Relaxed surfaces of BaSrMgAs2 (Cmc21)

Miller indices refer to the conventional cell with roughly a = 4.6 Å, b = 17.6 Å, c = 7.7 Å. A slab's termination, or an adsorbate's site, needn't be the most stable one. Unless it was free, the lattice is the bulk crystal's, which may come from another functional.

A (010) slab (8 As, 4 Ba, 4 Mg and 4 Sr atoms), relaxed in r2SCAN+rVV10:
20
Lattice="4.5301 0 0 0 7.5931 0 0 0 31.6623" pbc="T T F"
Ba 0 0.002 8.165
As 0 3.075 8.608
Mg 2.265 2.581 9.727
As 2.265 7.345 10.419
Sr 0 5.06 10.915
Sr 0 1.383 11.975
As 2.265 3.567 12.491
Mg 2.265 6.272 13.072
As 0 6.954 14.292
Ba 0 3.761 15.028
Ba 2.265 7.557 16.634
As 2.265 3.158 17.371
Mg 0 2.476 18.591
As 0 7.364 19.171
Sr 2.265 5.179 19.688
Sr 2.265 1.264 20.747
As 0 3.548 21.243
Mg 0 6.378 21.936
As 2.265 6.872 23.054
Ba 2.265 3.798 23.498

A (001) slab (8 As, 4 Ba, 4 Mg and 4 Sr atoms), relaxed in r2SCAN+rVV10 with the first 8 atoms held:
20
Lattice="4.5301 0 0 -2.2651 8.7612 0 0 0 29.8272" pbc="T T F"
As 2.265 5.881 12.336
As 2.265 0.991 12.777
Ba 0 3.551 12.944
Sr 2.265 8.197 14.334
Mg 2.265 1.614 15.493
As 0 2.88 16.132
As 0 7.77 16.573
Ba 2.265 5.211 16.74
Mg 2.265 1.668 8.352
As 0 2.988 8.801
Ba 2.265 5.382 8.937
As 0 7.829 9.064
Sr 0 0.515 10.581
Mg 0 7.107 11.67
Sr 0 0.556 18.078
Mg 0 7.162 19.244
As 2.265 5.89 19.985
Ba 0 3.55 20.424
As 2.265 0.947 20.465
Sr 2.265 8.242 21.886

A (130) slab (12 As, 6 Ba, 6 Mg and 6 Sr atoms), relaxed in r2SCAN+rVV10:
30
Lattice="7.5931 0 0 0 11.0875 0 0 0 25.8471" pbc="T T F"
Sr 1.187 8.648 8.029
Mg 2.467 5.572 8.673
As 7.461 6.082 8.748
Ba 7.565 2.747 9.012
As 3.211 3.211 9.367
As 7.057 10.653 9.355
As 3.536 7.756 9.827
Ba 3.858 0.081 9.878
Mg 6.214 8.226 10.088
Sr 5.162 5.144 10.792
Sr 1.308 6.048 11.593
Mg 2.478 2.899 11.909
As 7.37 3.372 12.307
Ba 7.556 11.003 12.539
As 6.856 7.812 12.845
As 3.059 0.517 13.002
Ba 3.76 8.414 13.308
As 3.574 4.957 13.54
Mg 6.275 5.43 13.938
Sr 5.104 2.281 14.254
Sr 1.366 3.186 15.055
Mg 2.418 0.103 15.759
As 7.333 0.573 16.02
Ba 0.062 8.248 15.969
As 7.007 5.118 16.48
As 3.26 8.764 16.492
Ba 3.769 5.582 16.835
As 3.665 2.247 17.099
Mg 6.264 2.757 17.174
Sr 4.984 10.768 17.818

A (021) slab (12 As, 6 Ba, 6 Mg and 6 Sr atoms), relaxed in r2SCAN+rVV10 with the first 10 atoms held:
30
Lattice="4.5301 0 0 -2.2651 11.5937 0 0 0 31.0495" pbc="T T F"
As 0 8.216 13.638
Ba 0 2.651 13.659
Sr 2.265 10.412 13.796
As 2.265 0.607 15.209
Ba 2.265 6.392 15.441
Mg 0 9.525 16.099
As 0 4.233 16.508
Mg 2.265 2.857 16.854
Sr 0 0.452 17.405
As 2.265 8.986 17.411
Sr 2.265 5.083 7.92
As 0 3.13 8.087
Ba 2.265 9.159 8.163
As 0 7.251 9.291
Ba 2.265 1.518 9.711
Mg 0 4.456 10.372
As 2.265 10.782 10.74
Mg 0 9.487 11.18
As 2.265 4.089 11.729
Sr 2.265 7.077 11.668
As 2.265 1.58 19.334
Ba 0 7.614 19.283
Sr 0 3.717 19.623
As 2.265 5.663 20.926
Ba 2.265 11.539 21.462
Mg 2.265 2.986 21.953
Mg 2.265 8.036 22.054
As 0 9.133 22.237
As 0 2.667 23.012
Sr 0 5.615 23.029

A (011) slab (12 As, 6 Ba, 6 Mg and 6 Sr atoms), relaxed in r2SCAN+rVV10 with the first 12 atoms held:
30
Lattice="4.5301 0 0 0 19.0968 0 0 0 25.9593" pbc="T T F"
As 0 3.891 11.092
Ba 2.265 14.296 11.384
As 0 11.881 12.248
Mg 0 9.062 12.292
As 2.265 0.514 13.036
As 2.265 8.154 13.383
Sr 0 2.56 13.847
Ba 0 17.329 14.207
Sr 2.265 11.073 14.295
Mg 0 13.533 14.493
As 2.265 14.949 14.576
Ba 0 6.257 14.867
Ba 0 2.783 8.088
As 2.265 0.85 8.841
Mg 2.265 17.245 9.092
As 0 8.513 9.716
As 0 16.189 9.959
Sr 2.265 10.44 10.155
Ba 2.265 6.434 10.622
Sr 0 0.011 10.865
Mg 2.265 2.491 11.076
Mg 2.265 0.843 15.811
As 2.265 3.854 15.918
As 0 11.757 16.69
As 0 0.17 16.778
Sr 2.265 13.717 17.251
Sr 0 2.926 17.737
Mg 2.265 5.801 17.693
Ba 2.265 9.359 17.691
As 0 7.013 18.103

A (150) slab (16 As, 8 Ba, 8 Mg and 8 Sr atoms), relaxed in r2SCAN+rVV10:
40
Lattice="7.5931 0 0 0 14.3185 0 0 0 26.9604" pbc="T T F"
Ba 0.028 12.451 7.984
Mg 2.501 0.767 8.324
As 3.169 12.629 8.396
As 7.46 1.22 8.52
Sr 1.192 3.877 8.501
As 3.525 2.551 10.023
As 7.038 5.419 10.292
Sr 5.125 14.059 10.268
Mg 6.204 2.896 10.373
Mg 2.576 11.486 10.688
Ba 7.549 8.525 10.81
Ba 3.857 5.824 10.946
Sr 1.33 0.331 11.239
As 7.355 11.898 11.209
As 3.122 8.959 11.278
As 6.861 1.756 12.885
As 3.565 13.143 12.868
Sr 5.121 10.394 13.103
Mg 6.249 13.517 13.338
Ba 3.762 2.249 13.506
Ba 7.558 4.904 13.455
Mg 2.452 7.954 13.622
Sr 1.325 11.077 13.858
As 3.065 5.397 14.076
As 7.361 8.328 14.092
Sr 5.127 6.821 15.721
As 6.919 12.512 15.682
As 3.558 9.572 15.752
Ba 0.06 1.328 16.014
Ba 3.753 12.946 16.151
Mg 6.373 9.985 16.273
Mg 2.407 4.256 16.587
As 3.241 1.733 16.668
Sr 1.329 7.412 16.692
As 7.321 4.601 16.937
As 3.664 5.932 18.44
Sr 4.989 3.275 18.459
Mg 6.298 6.385 18.636
As 6.965 8.842 18.565
Ba 3.825 9.02 18.976
